Relaxed surfaces of SiNiLi2 (F-43m)

Miller indices refer to the conventional cell with roughly a = 5.6 Å. A slab's termination, or an adsorbate's site, needn't be the most stable one. Unless it was free, the lattice is the bulk crystal's, which may come from another functional.

A (111) slab (10 Li, 5 Ni and 5 Si atoms), relaxed in PBEsol with the first 8 atoms held:
20
Lattice="3.9883 0 0 -1.9941 3.4539 0 0 0 29.5279" pbc="T T F"
Si 0 2.303 11.915
Li 1.994 1.151 12.729
Li 0 0 13.543
Ni 0 2.303 14.357
Si 1.994 1.151 15.171
Li 0 0 15.985
Li 0 2.303 16.799
Ni 1.994 1.151 17.613
Li 0 2.303 6.883
Ni 1.994 1.151 8.105
Si 0 0 8.471
Li 0 2.303 9.432
Li 1.994 1.151 10.385
Ni 0 0 11.089
Si 0 0 18.456
Li 0 2.303 19.135
Li 1.994 1.151 20.066
Ni 0 0 21.029
Si 0 2.303 21.494
Li 1.994 1.151 22.658

A (331) slab (16 Li, 8 Ni and 8 Si atoms), relaxed in PBEsol with the first 12 atoms held:
32
Lattice="3.9883 0 0 1.9941 8.6922 0 0 0 24.0882" pbc="T T F"
Si 3.988 6.405 10.265
Li 1.994 5.032 10.588
Li 3.988 3.66 10.912
Ni 1.994 2.287 11.235
Si 3.988 0.915 11.559
Li 3.988 8.235 11.882
Li 1.994 6.862 12.206
Ni 3.988 5.49 12.529
Si 1.994 4.117 12.853
Li 3.988 2.745 13.176
Li 1.994 1.372 13.5
Ni 0 0 13.823
Li 3.989 2.842 6.916
Ni 1.995 1.272 7.638
Si 3.989 0.158 7.782
Li 3.989 7.343 7.841
Li 1.994 5.785 8.065
Si 1.994 3.292 8.783
Ni 3.988 4.552 8.878
Li 3.988 1.947 9.336
Li 1.994 0.417 9.724
Ni 1.994 7.708 9.869
Si 3.988 7.398 14.219
Li 1.994 6.004 14.347
Li 3.989 4.453 14.711
Si 3.988 1.838 15.294
Ni 1.994 3.123 15.256
Li 1.994 0.593 16.053
Ni 3.989 6.155 16.187
Li 1.995 7.679 16.233
Si 1.994 5.091 16.533
Li 3.988 3.552 17.203
